Relaxed surfaces of BaCuAs (P63/mmc)

Miller indices refer to the conventional cell with roughly a = 4.3 Å, c = 9.1 Å. A slab's termination, or an adsorbate's site, needn't be the most stable one. Unless it was free, the lattice is the bulk crystal's, which may come from another functional.

A (10-12) slab (10 As, 10 Ba and 10 Cu atoms), relaxed in r2SCAN+rVV10:
30
Lattice="4.3153 0 0 0 11.8459 0 0 0 28.3638" pbc="T T F"
As 2.158 4.602 8.067
Ba 0 6.968 8.117
Cu 0 10.219 8.247
Ba 2.158 1.366 8.416
As 2.158 9.736 8.831
Cu 0 3.791 8.875
Cu 2.158 8.088 10.728
As 0 2.1 10.781
Ba 2.158 4.752 11.271
Ba 0 10.676 11.372
As 0 7.352 11.683
Cu 2.158 1.354 11.765
Cu 0 5.779 13.634
As 2.158 11.684 13.745
Ba 0 2.414 14.182
Ba 2.158 8.337 14.182
As 2.158 4.99 14.619
Cu 0 10.895 14.73
Cu 2.158 3.474 16.599
As 0 9.322 16.68
Ba 0 5.998 16.991
Ba 2.158 0.076 17.093
As 0 2.728 17.582
Cu 2.158 8.586 17.635
Cu 0 1.037 19.488
As 2.158 6.938 19.533
Ba 2.158 3.462 19.947
Cu 0 6.455 20.117
Ba 0 9.706 20.247
As 2.158 0.226 20.297

A (11-24) slab (14 As, 14 Ba and 14 Cu atoms), relaxed in r2SCAN+rVV10:
42
Lattice="7.4743 0 0 0 12.6074 0 0 0 25.2369" pbc="T T F"
Ba 0.07 0.445 7.847
Ba 7.404 6.749 7.847
As 6.254 3.696 8.025
As 1.221 10 8.025
Cu 1.022 3.302 8.365
Cu 6.452 9.606 8.365
Cu 5.071 2.072 9.422
Ba 3.709 5.187 9.381
Cu 2.403 8.376 9.422
Ba 3.766 11.491 9.381
As 2.612 2.014 9.476
As 4.862 8.318 9.476
As 6.259 0.518 10.945
As 1.215 6.822 10.945
Cu 1.288 0.559 10.98
Cu 6.186 6.863 10.98
Ba 7.425 3.744 11.197
Ba 0.05 10.048 11.197
Ba 3.737 2.268 12.618
Cu 2.458 5.42 12.618
As 4.907 5.42 12.618
Ba 3.737 8.572 12.618
As 2.567 11.724 12.618
Cu 5.017 11.724 12.618
Ba 0.05 0.792 14.04
Ba 7.425 7.096 14.04
As 1.215 4.018 14.292
Cu 6.186 3.977 14.257
Cu 1.288 10.281 14.257
As 6.259 10.322 14.292
Cu 2.403 2.464 15.815
As 4.862 2.522 15.761
As 2.612 8.826 15.761
Cu 5.071 8.768 15.815
Ba 3.709 5.653 15.856
Ba 3.766 11.957 15.856
Cu 6.452 1.234 16.872
Cu 1.022 7.538 16.872
As 1.221 0.84 17.212
As 6.254 7.144 17.212
Ba 7.404 4.091 17.389
Ba 0.07 10.395 17.389

A (10-11) slab (16 As, 16 Ba and 16 Cu atoms), relaxed in r2SCAN+rVV10:
48
Lattice="8.6305 0 0 2.1576 9.921 0 0 0 29.6474" pbc="T T F"
Ba 8.633 4.347 8.12
Cu 2.168 1.49 8.609
Cu 6.441 1.518 8.595
As 4.305 1.062 9.29
As 8.623 1.285 9.312
Ba 4.322 8.342 9.47
Ba 8.645 8.473 9.616
As 2.12 5.94 9.963
As 6.521 5.948 9.967
Cu 4.319 5.461 11.023
Cu 8.634 5.45 11.163
Ba 2.228 2.935 11.398
Ba 6.402 2.935 11.4
Cu 4.305 0.208 11.613
Cu 8.639 0.267 11.614
As 4.309 9.694 12.712
As 8.635 9.719 12.743
Ba 2.17 7.102 13.08
Ba 6.462 7.099 13.085
As 4.316 4.513 13.425
As 8.632 4.478 13.435
Cu 2.165 4.035 14.591
Cu 6.466 4.032 14.585
Ba 4.309 1.432 14.832
Ba 8.637 1.451 14.816
Cu 4.308 8.768 15.057
Cu 8.637 8.771 15.063
As 2.157 8.291 16.222
As 6.472 8.325 16.212
Ba 4.303 5.701 16.567
Ba 8.642 5.704 16.563
As 2.164 3.109 16.936
As 6.468 3.084 16.904
Cu 4.307 2.615 18.034
Cu 8.641 2.674 18.034
Ba 4.245 9.868 18.249
Ba 8.701 9.869 18.247
Cu 6.47 7.354 18.485
Cu 2.154 7.342 18.625
As 4.353 6.863 19.684
As 8.583 6.855 19.68
Ba 6.458 4.331 20.032
Ba 2.151 4.461 20.178
As 4.323 1.597 20.335
As 8.641 1.821 20.357
Cu 2.147 1.392 21.038
Cu 6.505 1.364 21.053
Ba 6.47 8.456 21.527

A (11-20) slab (10 As, 10 Ba and 10 Cu atoms), relaxed in r2SCAN+rVV10:
30
Lattice="7.4743 0 0 0 9.1902 0 0 0 24.4305" pbc="T T F"
Ba 0 0 7.777
Ba 0 4.595 7.777
As 5.105 2.298 7.899
As 2.369 6.893 7.899
Cu 2.816 2.298 8.314
Cu 4.659 6.893 8.314
As 1.166 2.298 10.03
As 6.308 6.893 10.03
Ba 3.737 0 10.061
Cu 6.186 2.298 10.055
Ba 3.737 4.595 10.061
Cu 1.289 6.893 10.055
Ba 0 0 12.215
Cu 2.514 2.298 12.215
As 4.996 2.298 12.215
Ba 0 4.595 12.215
As 2.479 6.893 12.215
Cu 4.961 6.893 12.215
Ba 3.737 0 14.369
As 1.166 2.298 14.4
Cu 6.186 2.298 14.375
Ba 3.737 4.595 14.369
Cu 1.289 6.893 14.375
As 6.308 6.893 14.4
Cu 2.816 2.298 16.117
Cu 4.659 6.893 16.117
As 5.105 2.298 16.532
As 2.369 6.893 16.532
Ba 0 0 16.653
Ba 0 4.595 16.653

A (11-22) slab (12 As, 12 Ba and 12 Cu atoms), relaxed in r2SCAN+rVV10:
36
Lattice="7.4743 0 0 0 10.1529 0 0 0 27.5183" pbc="T T F"
Ba 7.353 0.001 7.938
As 5.03 1.926 8.818
As 6.286 7.337 8.928
Cu 2.768 1.782 9.236
Cu 1.041 7.038 9.397
Ba 7.349 4.175 9.628
Ba 3.741 9.057 9.767
As 1.151 1.134 10.789
Cu 6.147 1.079 10.82
Cu 5.069 6.256 10.809
As 2.593 6.228 10.908
Ba 3.771 3.308 11.77
Ba 7.439 8.335 11.949
Cu 2.48 0.232 12.725
As 6.282 5.266 12.743
As 4.945 0.212 12.762
Cu 1.268 5.315 12.776
Ba 0.021 2.338 13.725
Ba 3.759 7.389 13.793
Cu 5.005 4.412 14.743
As 2.545 4.461 14.775
As 1.208 9.515 14.756
Cu 6.217 9.495 14.793
Ba 3.702 1.392 15.569
Ba 0.033 6.42 15.749
As 6.33 3.499 16.611
Cu 1.332 3.471 16.709
Cu 2.41 8.648 16.699
As 4.888 8.593 16.729
Ba 0.003 0.67 17.752
Ba 3.611 5.552 17.89
Cu 4.779 2.689 18.121
Cu 6.505 7.945 18.282
As 2.549 2.39 18.591
As 1.293 7.801 18.7
Ba 3.616 9.726 19.58

A (10-13) slab (20 As, 20 Ba and 20 Cu atoms), relaxed in r2SCAN+rVV10:
60
Lattice="8.6305 0 0 2.1576 14.4968 0 0 0 27.6458" pbc="T T F"
Ba 8.635 0.3 7.995
Cu 4.316 2.766 8.385
Cu 8.63 3.279 8.479
As 2.127 2.524 8.968
As 6.505 2.513 8.965
Ba 2.175 5.985 9.161
Ba 6.451 5.965 9.164
As 6.474 9.196 9.481
As 2.155 9.25 9.486
Cu 4.308 8.264 10.093
Cu 8.636 8.253 10.089
Ba 4.367 11.537 10.117
Ba 8.579 11.537 10.117
Cu 2.199 0.47 10.423
Cu 6.434 0.468 10.422
As 2.158 13.977 11.09
As 6.474 14.078 11.234
Ba 4.315 2.903 11.578
Ba 8.631 2.878 11.63
As 4.311 6.213 11.617
As 8.633 6.19 11.596
Cu 2.158 5.266 12.445
Cu 6.472 5.269 12.444
Ba 2.155 8.686 12.653
Ba 6.475 8.681 12.661
Cu 2.158 12.069 12.688
Cu 6.473 12.111 12.724
As 4.313 11.154 13.515
As 8.633 11.155 13.518
Ba 2.158 0.023 13.823
Ba 6.473 0.023 13.823
As 2.16 3.388 14.131
As 6.471 3.387 14.128
Cu 8.631 2.432 14.922
Cu 4.315 2.474 14.958
Ba 4.318 5.857 14.993
Ba 8.628 5.861 14.985
Cu 4.315 9.276 15.2
Cu 8.632 9.273 15.202
As 2.162 8.33 16.029
Ba 6.472 11.664 16.016
As 6.47 8.352 16.05
Ba 2.158 11.64 16.068
As 8.63 0.465 16.411
As 4.314 0.565 16.556
Cu 4.274 14.072 17.223
Cu 8.67 14.075 17.224
Ba 2.106 3.006 17.528
Ba 6.524 3.005 17.529
Cu 2.165 6.278 17.553
Cu 6.467 6.29 17.556
As 4.317 5.292 18.16
As 8.629 5.346 18.165
Ba 4.298 8.557 18.485
Ba 8.653 8.578 18.482
As 4.346 12.018 18.677
As 8.599 12.029 18.681
Cu 6.473 11.264 19.167
Cu 2.157 11.777 19.261
Ba 6.468 14.243 19.651

A (20-23) slab (14 As, 14 Ba and 14 Cu atoms), relaxed in r2SCAN+rVV10 with the first 15 atoms held:
42
Lattice="4.3153 0 0 2.1576 21.5299 0 0 0 27.2325" pbc="T T F"
As 4.315 15.028 11.888
Ba 2.158 17.638 12.021
As 4.315 20.248 12.154
Cu 2.158 9.159 12.686
Ba 4.315 11.769 12.819
Cu 2.158 14.379 12.952
As 4.315 3.29 13.483
Ba 2.158 5.9 13.616
As 4.315 8.51 13.749
Cu 4.315 18.951 14.281
Ba 4.315 0.031 14.414
Cu 2.158 2.641 14.547
As 2.158 13.082 15.079
Ba 4.315 15.692 15.211
As 2.158 18.302 15.344
Ba 4.315 3.861 8.165
Cu 2.158 1.163 8.291
Ba 4.315 19.431 8.605
As 2.158 17.101 8.845
As 4.315 0.681 8.964
Ba 2.158 13.96 9.646
Cu 4.315 10.927 9.759
Cu 4.315 16.396 9.758
As 2.158 5.153 10.205
As 2.158 10.48 10.421
Ba 4.315 7.82 10.453
Cu 2.158 20.828 11.083
Cu 4.315 4.534 11.349
Ba 2.158 1.941 11.356
Cu 4.315 7.107 15.846
Ba 2.158 9.681 16.184
Cu 4.315 12.497 16.173
As 2.158 1.329 16.705
As 2.158 6.411 16.722
Ba 4.315 4.148 17.096
Cu 4.315 0.943 17.378
Cu 2.158 17.008 17.483
Ba 4.315 19.447 17.59
As 4.315 11.336 18.282
As 4.315 16.362 18.387
Ba 2.158 13.976 18.669
Cu 2.158 10.898 18.999

A (11-25) slab (32 As, 32 Ba and 32 Cu atoms), relaxed in r2SCAN+rVV10:
96
Lattice="14.6565 0 0 -3.8116 14.4544 0 0 0 26.9935" pbc="T T F"
Ba 3.219 0.944 7.912
As 5.761 2.795 8.413
Ba 7.05 9.646 8.548
As 3.902 10.044 8.501
Ba 9.007 2.451 8.566
Cu 5.983 0.49 8.712
Cu 3.665 7.769 8.651
As 12.437 2.018 9.093
As 10.487 9.202 9.083
Ba 0.38 4.027 9.343
Ba -1.407 10.929 9.279
Cu 11.441 4.08 9.383
Cu 9.521 11.276 9.358
As 1.064 13.059 9.549
Cu 1.862 10.61 9.623
Cu 3.727 3.537 9.652
As 3.075 5.855 9.809
Ba 6.345 5.642 9.888
Ba 4.465 12.779 9.888
Cu 11.002 0.408 10.283
Cu 9.09 7.631 10.316
As 7.759 12.464 10.326
As 9.667 5.24 10.364
Ba 10.485 14.315 10.641
Ba 12.435 7.126 10.658
As 2.324 1.865 10.883
Cu -0.82 13.92 10.898
Cu 1.142 6.746 11.031
As 0.516 9.096 11.074
Ba 3.836 8.756 11.534
As 9.036 1.13 11.623
Ba 5.731 1.577 11.559
Cu 8.423 3.562 11.679
As 7.166 8.357 11.684
Cu 6.526 10.774 11.667
Ba 9.918 10.3 12.237
Ba 11.801 3.069 12.254
As -2.043 12.318 12.321
Cu 0.475 2.661 12.36
As -0.162 5.093 12.392
Cu -1.399 9.88 12.41
Ba 1.328 11.926 12.744
Ba 3.207 4.725 12.86
As 6.538 4.375 13.145
As 4.661 11.606 13.144
Cu 4.022 13.972 13.116
Cu 5.915 6.746 13.151
Ba 9.276 6.325 13.511
Ba 7.377 13.526 13.482
As 13.927 1.021 13.849
As 11.992 8.245 13.85
Cu 10.738 13.105 13.843
Cu 12.63 5.879 13.878
Ba 2.601 0.671 14.133
Ba 0.668 7.925 14.249
As 5.97 0.303 14.602
Cu 5.333 2.735 14.634
Cu 3.395 9.971 14.584
Ba 8.664 2.327 14.74
As 4.04 7.533 14.672
Ba 6.735 9.551 14.756
Cu 12.042 1.834 15.314
Cu 10.126 9.077 15.327
As 9.487 11.494 15.309
Ba 0.077 3.819 15.434
As 11.428 4.266 15.37
Ba -1.84 11.095 15.459
As 1.481 10.754 15.919
Cu 0.854 13.105 15.963
As 3.484 3.531 16.11
Cu 2.817 5.93 16.096
Ba 4.218 12.725 16.335
Ba 6.168 5.536 16.352
As 10.797 0.157 16.629
Cu 9.463 4.988 16.711
As 8.894 7.387 16.668
Cu 7.562 12.22 16.677
Ba 12.188 7.072 17.106
Ba 10.308 14.209 17.105
As -1.078 13.996 17.184
Cu 2.081 1.859 17.341
As 0.932 6.791 17.444
Cu 0.134 9.241 17.371
Cu 9.023 1.317 17.61
Cu 7.132 8.575 17.636
Ba 5.428 1.37 17.651
Ba 3.403 8.922 17.714
As 8.028 3.378 17.9
As 6.166 10.649 17.911
Cu -0.175 4.906 18.281
Cu -1.669 12.081 18.343
Ba 11.457 2.945 18.427
Ba 9.603 10.205 18.446
As -1.906 9.807 18.493
As 0.047 2.602 18.581
Ba 2.589 4.452 19.081

A (0001) slab (8 As, 8 Ba and 8 Cu atoms), relaxed in r2SCAN+rVV10:
24
Lattice="4.3153 0 0 0 7.4743 0 0 0 34.1805" pbc="T T F"
Ba 0 7.37 8.243
As 2.158 1.275 10.071
Cu 0 2.559 10.079
Cu 2.158 6.143 10.227
As 0 4.971 10.308
Ba 0 0.03 12.484
Ba 2.158 3.697 12.464
Cu 2.158 1.244 14.799
As 0 2.491 14.818
Cu 0 4.983 14.772
As 2.158 6.228 14.771
Ba 2.158 3.751 17.089
Ba 0 7.46 17.092
As 2.158 1.246 19.362
Cu 0 2.493 19.382
As 0 4.984 19.41
Cu 2.158 6.228 19.409
Ba 0 0.04 21.717
Ba 2.158 3.707 21.697
As 2.158 6.24 23.872
Cu 0 5.068 23.953
Cu 2.158 1.178 24.102
As 0 2.462 24.11
Ba 2.158 3.841 25.938

A (21-32) slab (16 As, 16 Ba and 16 Cu atoms), relaxed in r2SCAN+rVV10:
48
Lattice="10.1529 0 0 3.6682 10.8118 0 0 0 25.7011" pbc="T T F"
Ba 10.885 4.083 7.932
As 8.182 2.392 7.964
Ba 7.873 9.141 8.184
As 3.663 5.579 8.271
Cu 4.643 7.652 8.354
Cu 7.088 0.549 8.772
Ba 5.095 2.831 9.192
As 9.043 6.395 9.312
Ba 11.935 8.094 9.367
Cu 2.016 0.926 9.652
Cu 8.096 4.118 9.691
As 5.025 9.509 9.707
Cu 2.92 5.131 10.524
As 9.746 10.372 10.633
Ba 9.27 1.183 10.847
Ba 6.042 6.471 10.834
As 2.102 2.839 10.973
Cu 8.973 8.068 11.113
Cu 3.96 9.023 11.931
As 7.115 3.57 11.956
Ba 10.136 5.153 12.163
As 2.965 6.801 12.328
Ba 6.956 10.537 12.303
Cu 6.195 1.349 12.367
Cu 1.207 2.168 13.334
Ba 4.114 3.792 13.398
As 8.105 7.527 13.373
Ba 11.087 9.176 13.538
As 3.955 10.759 13.745
Cu 7.11 5.306 13.77
Cu 12.25 6.261 14.588
As 5.3 0.677 14.728
Ba 8.285 2.334 14.854
Ba 5.028 7.858 14.867
As 11.477 3.957 15.068
Cu 8.15 9.198 15.177
Cu 5.386 2.591 16.049
As 6.045 4.82 15.994
Cu 13.127 10.211 16.01
Ba 9.287 6.235 16.335
As 12.179 7.933 16.389
Ba 2.307 0.686 16.509
Cu 10.466 2.968 16.929
Cu 6.427 6.677 17.348
As 7.407 8.75 17.43
Ba 3.197 5.188 17.517
As 9.373 1.125 17.737
Ba 10.338 10.246 17.769

A (11-23) slab (24 As, 24 Ba and 24 Cu atoms), relaxed in r2SCAN+rVV10:
72
Lattice="11.8459 0 0 -4.716 14.1852 0 0 0 26.3841" pbc="T T F"
Ba 3.643 1.052 7.988
As -1.491 6.051 8.36
As -3.542 13.284 8.457
Ba 7.072 6.33 8.702
Ba 4.826 13.497 8.746
Cu 0.155 1.138 8.846
Cu -2.381 8.116 8.78
As 1.471 13.673 9.202
As 3.888 6.501 9.283
Ba 1.054 4.526 9.363
Ba -1.211 11.238 9.424
Cu 4.215 4.257 9.621
Cu 1.903 11.439 9.63
As 10.416 2.258 10.13
Cu 9.584 4.589 10.086
As 8.033 9.356 10.132
Cu 7.327 11.698 10.066
Ba 4.744 9.442 10.459
Ba 7.141 2.425 10.572
As 3.713 2.425 10.944
Cu 2.227 7.237 10.92
Cu 4.56 0.061 10.966
As 1.467 9.605 10.987
Ba -1.096 7.461 11.456
Ba 1.232 0.351 11.588
Cu 9.67 0.621 11.825
Cu 7.309 7.719 11.847
As 5.67 12.41 11.775
As 8.029 5.349 11.851
Ba 4.764 5.598 12.425
Ba 2.433 12.661 12.405
Cu 2.194 3.356 12.737
As 1.406 5.655 12.713
Cu -0.103 10.421 12.718
As -0.926 12.73 12.737
Ba -1.168 3.586 13.175
Ba -3.492 10.618 13.209
As 8.112 1.474 13.647
Cu 4.992 10.847 13.647
Cu 7.289 3.782 13.666
As 5.78 8.549 13.671
Ba 4.753 1.543 13.979
Ba 2.422 8.606 13.959
Cu -0.123 6.485 14.537
As -0.843 8.855 14.533
As 1.516 1.794 14.609
Cu -2.484 13.582 14.559
Ba 5.954 13.853 14.796
Ba 8.282 6.743 14.928
As 5.719 4.598 15.397
As 3.473 11.779 15.44
Cu 2.626 14.143 15.418
Cu 4.959 6.967 15.464
Ba 0.045 11.779 15.812
Ba 2.442 4.761 15.925
Cu -0.141 2.506 16.318
As -0.847 4.848 16.252
Cu -2.398 9.615 16.298
As -3.23 11.946 16.254
Cu 5.283 2.765 16.754
Cu 2.971 9.946 16.763
Ba 8.397 2.966 16.96
Ba 6.132 9.678 17.021
As 3.298 7.703 17.101
As 5.715 0.531 17.182
Cu 7.031 13.065 17.539
Ba 2.36 0.707 17.638
Cu 9.567 6.088 17.604
Ba 0.114 7.873 17.683
As 10.728 0.92 17.927
As 8.677 8.153 18.025
Ba 3.543 13.152 18.396

A (21-33) slab (32 As, 32 Ba and 32 Cu atoms), relaxed in r2SCAN+rVV10:
96
Lattice="11.4171 0 0 1.631 20.2403 0 0 0 26.0617" pbc="T T F"
Ba 1.471 16.071 8.042
As 5.784 3.346 8.104
As 6.567 13.702 8.06
Ba 8.965 11.532 8.312
Ba 8.164 1.275 8.383
Cu 4.441 14.132 8.81
Cu 3.659 3.736 8.867
As 11.276 9.228 8.944
Ba 4.837 6.453 9.029
Cu 2.155 9.055 9
As 12.17 19.023 9.102
Ba 5.839 16.765 9.196
Cu 3.057 19.026 9.194
As 10.601 14.223 9.337
As 9.747 3.782 9.445
Ba 0.882 1.874 9.593
Cu 7.341 4.188 9.734
Ba 1.676 11.989 9.662
Cu 8.158 14.472 9.724
Ba 9.144 6.93 10.142
Cu 6.395 9.602 10.191
As 4.063 9.528 10.259
Cu 7.228 19.7 10.347
As 4.891 19.663 10.454
As 2.392 4.669 10.608
As 3.188 14.938 10.631
Ba 9.813 17.215 10.59
Cu 11.382 4.738 10.975
Cu 10.66 10.114 11.072
Ba 5.72 12.529 11.096
Cu 12.174 14.988 11.085
Ba 4.951 2.377 11.207
Cu 11.51 20.139 11.203
As 8.24 10.246 11.474
As 7.451 0.05 11.644
Ba 1.53 7.648 11.663
As 6.531 5.368 11.768
As 7.326 15.441 11.91
Ba 2.401 17.841 12.001
Cu 4.088 5.48 12.209
Cu 4.913 15.62 12.338
Ba 8.979 2.967 12.436
Cu 3.278 10.571 12.393
Ba 9.768 13.102 12.353
Cu 2.44 0.444 12.588
As 12.276 10.852 12.795
As 11.456 0.681 12.931
Ba 5.718 8.296 12.917
As 10.563 5.825 13.13
Ba 6.515 18.451 13.145
As 11.374 15.894 13.266
Cu 8.162 6.062 13.474
Ba 1.622 3.539 13.626
Cu 7.319 11.126 13.724
Ba 2.465 13.644 13.708
Cu 8.955 16.175 13.668
Cu 6.513 1.026 13.853
Ba 9.832 8.906 14.061
As 4.906 11.306 14.152
As 4.071 1.138 14.293
As 3.151 6.456 14.417
Ba 10.703 19.098 14.399
As 3.993 16.501 14.588
Ba 5.65 4.129 14.855
Cu 0.723 6.607 14.859
Cu 11.475 11.758 14.977
Ba 6.513 14.217 14.966
Cu 1.573 16.632 14.99
Cu 10.637 1.767 15.086
As 9.045 11.808 15.43
As 8.21 1.837 15.453
Ba 2.42 9.531 15.472
As 7.342 7.083 15.607
Cu 5.004 7.046 15.714
As 8.17 17.218 15.803
Cu 5.838 17.144 15.871
Ba 3.089 19.816 15.92
Cu 3.26 2.317 16.328
Cu 4.075 12.274 16.338
Ba 10.557 14.757 16.4
Ba 9.719 4.632 16.469
As 0.855 2.724 16.617
As 1.632 12.523 16.725
Cu 9.176 7.72 16.867
Ba 6.394 9.981 16.866
Ba 5.764 0.052 17.033
As 11.48 7.723 16.959
As 12.374 17.518 17.117
Cu 10.077 17.692 17.062
Cu 6.943 2.77 17.195
Cu 7.791 12.614 17.252
Ba 2.437 5.231 17.679
Ba 3.267 15.214 17.75
As 4.817 3.16 17.958
Ba 10.761 10.675 18.02
As 5.666 13.045 18.001
